Relaxed point defects in HfMgAs2 (Pnnm)

Each is one defect in a periodic cell, named by the atoms that it adds and removes. Nearby atoms may have rearranged, and its site needn't be the most stable one. Unless it was free, the lattice is the bulk crystal's, which may come from another functional.

One interstitial H atom (As16HHf8Mg8), relaxed in r2SCAN with the lattice free:
33
Lattice="-6.4985 -6.7835 0 -6.469 6.7557 0 6.4837 0.0139 -7.5386" pbc="T T T"
Hf -3.263 3.457 -5.83
As -1.597 -5.646 -5.669
As 1.549 -1.139 -5.661
As -1.592 1.134 -5.657
Hf -3.235 -3.392 -5.626
Mg -0.01 -3.423 -5.636
As -4.886 -1.185 -5.627
Mg 0.046 3.325 -5.591
Hf -6.478 0.003 -3.782
Mg -3.228 -0.028 -3.774
Hf 0.005 0.017 -3.764
As -4.772 2.21 -3.809
As -1.652 4.521 -3.807
Mg -3.214 6.742 -3.772
As -4.787 -4.56 -3.736
As -1.667 -2.248 -3.739
Mg -6.438 3.311 -1.954
Mg -6.493 -3.436 -1.91
As -4.935 -1.153 -1.885
As -8.075 1.12 -1.889
As -1.582 1.123 -1.877
Hf -3.22 3.378 -1.92
As -4.871 5.585 -1.919
Hf -3.278 -3.313 -1.715
As -4.861 -4.699 -0.004
H -3.842 -2.587 -0.004
As -8.119 -2.289 -0.004
Mg -9.708 -0.101 -0.004
Mg -3.224 -0.066 -0.004
Hf -6.496 0.032 -0.004
As -4.785 2.22 -0.004
As -7.894 4.456 -0.004
Hf -6.463 6.703 -0.004
